Relaxed surfaces of FeRhAl2 (P4/mmm)

Miller indices refer to the conventional cell with roughly a = 2.9 Å, c = 6.2 Å. A slab's termination, or an adsorbate's site, needn't be the most stable one. Unless it was free, the lattice is the bulk crystal's, which may come from another functional.

A (102) slab (24 Al, 12 Fe and 12 Rh atoms), relaxed in r2SCAN:
48
Lattice="5.7679 0 0 0 8.4836 0 0 0 24.9207" pbc="T T F"
Al 1.442 4.299 7.036
Al 4.326 4.299 7.036
Al 1.442 0.138 7.141
Al 4.326 0.138 7.141
Rh 0 2.255 7.2
Rh 2.884 2.255 7.2
Fe 0 6.396 7.235
Fe 2.884 6.396 7.235
Al 1.442 2.431 9.225
Al 4.326 2.431 9.225
Fe 0 4.583 9.241
Fe 2.884 4.583 9.241
Rh 0 0.304 9.31
Rh 2.884 0.304 9.31
Al 1.442 6.706 9.352
Al 4.326 6.706 9.352
Al 1.442 0.484 11.409
Al 4.326 0.484 11.409
Fe 0 2.597 11.365
Fe 2.884 2.597 11.365
Al 1.442 4.712 11.37
Al 4.326 4.712 11.37
Rh 0 6.85 11.443
Rh 2.884 6.85 11.443
Al 1.442 2.758 13.512
Al 4.326 2.758 13.512
Rh 0 4.875 13.478
Rh 2.884 4.875 13.478
Fe 0 0.645 13.555
Fe 2.884 0.645 13.555
Al 1.442 7.013 13.551
Al 4.326 7.013 13.551
Rh 0 2.938 15.611
Rh 2.884 2.938 15.611
Al 1.442 5.019 15.569
Al 4.326 5.019 15.569
Al 1.442 0.811 15.696
Al 4.326 0.811 15.696
Fe 0 7.143 15.679
Fe 2.884 7.143 15.679
Rh 0 0.987 17.721
Rh 2.884 0.987 17.721
Fe 0 5.33 17.686
Fe 2.884 5.33 17.686
Al 1.442 3.104 17.78
Al 4.326 3.104 17.78
Al 1.442 7.427 17.884
Al 4.326 7.427 17.884

A (110) slab (12 Al, 6 Fe and 6 Rh atoms), relaxed in r2SCAN:
24
Lattice="4.0785 0 0 0 6.2212 0 0 0 24.5363" pbc="T T F"
Al 0 1.581 7.13
Al 0 4.64 7.13
Rh 2.039 3.111 7.17
Fe 2.039 0 7.293
Fe 0 0 9.237
Al 2.039 1.602 9.194
Rh 0 3.111 9.224
Al 2.039 4.619 9.194
Fe 2.039 0 11.231
Al 0 1.561 11.252
Rh 2.039 3.111 11.251
Al 0 4.66 11.252
Fe 0 0 13.306
Al 2.039 1.561 13.285
Rh 0 3.111 13.285
Al 2.039 4.66 13.285
Fe 2.039 0 15.299
Al 0 1.603 15.343
Rh 2.039 3.111 15.312
Al 0 4.618 15.343
Fe 0 0 17.242
Al 2.039 1.581 17.407
Rh 0 3.111 17.367
Al 2.039 4.64 17.407

A (101) slab (32 Al, 16 Fe and 16 Rh atoms), relaxed in r2SCAN:
64
Lattice="5.7679 0 0 0 13.7142 0 0 0 24.8059" pbc="T T F"
Fe 0 13.627 7.442
Fe 2.884 13.627 7.442
Al 1.442 11.509 7.715
Al 4.326 11.509 7.715
Al 1.442 4.872 8.042
Al 4.326 4.872 8.042
Rh 0 2.935 8.527
Rh 2.884 2.935 8.527
Rh 0 9.644 8.485
Rh 2.884 9.644 8.485
Al 1.442 7.627 9.06
Al 4.326 7.627 9.06
Al 1.442 0.988 9.185
Al 4.326 0.988 9.185
Fe 0 12.529 9.695
Fe 2.884 12.529 9.695
Fe 0 5.681 9.857
Fe 2.884 5.681 9.857
Al 1.442 10.441 10.357
Al 4.326 10.441 10.357
Al 1.442 3.66 10.482
Al 4.326 3.66 10.482
Rh 0 8.435 11.083
Rh 2.884 8.435 11.083
Rh 0 1.648 11.151
Rh 2.884 1.648 11.151
Al 1.442 13.294 11.681
Al 4.326 13.294 11.681
Al 1.442 6.451 11.782
Al 4.326 6.451 11.782
Fe 0 11.283 12.31
Fe 2.884 11.283 12.31
Fe 0 4.437 12.496
Fe 2.884 4.437 12.496
Al 1.442 9.269 13.024
Al 4.326 9.269 13.024
Al 1.442 2.426 13.125
Al 4.326 2.426 13.125
Rh 0 0.358 13.655
Rh 2.884 0.358 13.655
Rh 0 7.285 13.723
Rh 2.884 7.285 13.723
Al 1.442 12.06 14.324
Al 4.326 12.06 14.324
Al 1.442 5.279 14.449
Al 4.326 5.279 14.449
Fe 0 10.039 14.949
Fe 2.884 10.039 14.949
Fe 0 3.191 15.111
Fe 2.884 3.191 15.111
Al 1.442 1.017 15.621
Al 4.326 1.017 15.621
Al 1.442 8.093 15.746
Al 4.326 8.093 15.746
Rh 0 6.076 16.321
Rh 2.884 6.076 16.321
Rh 0 12.785 16.279
Rh 2.884 12.785 16.279
Al 1.442 10.848 16.764
Al 4.326 10.848 16.764
Al 1.442 4.211 17.091
Al 4.326 4.211 17.091
Fe 0 2.093 17.364
Fe 2.884 2.093 17.364

A (103) slab (28 Al, 14 Fe and 14 Rh atoms), relaxed in r2SCAN with the first 20 atoms held:
56
Lattice="5.7679 0 0 2.884 10.6563 0 0 0 25.7008" pbc="T T F"
Al 4.326 8.055 10.962
Al 7.21 8.055 10.962
Rh 2.884 10.131 11.379
Rh 5.768 10.131 11.379
Al 1.442 1.55 11.796
Al 4.326 1.55 11.796
Fe 2.884 3.632 12.221
Fe 5.768 3.632 12.221
Al 4.326 5.713 12.646
Al 7.21 5.713 12.646
Rh 2.884 7.789 13.063
Rh 5.768 7.789 13.063
Al 4.326 9.865 13.48
Al 7.21 9.865 13.48
Fe 2.884 1.29 13.905
Fe 5.768 1.29 13.905
Al 1.442 3.372 14.329
Al 4.326 3.372 14.329
Rh 2.884 5.448 14.746
Rh 5.768 5.448 14.746
Fe 2.884 10.587 7.285
Fe 5.768 10.587 7.285
Al 1.442 2.153 7.564
Al 4.326 2.153 7.564
Rh 2.884 4.191 8.064
Rh 5.768 4.191 8.064
Al 4.326 6.227 8.377
Al 7.21 6.227 8.377
Fe 2.884 8.302 8.774
Fe 5.768 8.302 8.774
Al 4.326 10.377 9.302
Al 7.21 10.377 9.302
Rh 2.884 1.812 9.711
Rh 5.768 1.812 9.711
Al 1.442 3.901 10.077
Al 4.326 3.901 10.077
Fe 2.884 5.982 10.541
Fe 5.768 5.982 10.541
Al 4.326 7.521 15.101
Al 7.21 7.521 15.101
Fe 2.884 9.584 15.597
Fe 5.768 9.584 15.597
Al 1.442 1.031 16.001
Al 4.326 1.031 16.001
Rh 2.884 3.187 16.497
Rh 5.768 3.187 16.497
Al 1.442 5.277 16.906
Al 4.326 5.277 16.906
Fe 2.884 7.378 17.181
Fe 5.768 7.378 17.181
Al 4.326 9.302 17.832
Al 7.21 9.302 17.832
Rh 2.884 0.646 18.02
Rh 5.768 0.646 18.02
Al 1.442 2.556 18.44
Al 4.326 2.556 18.44
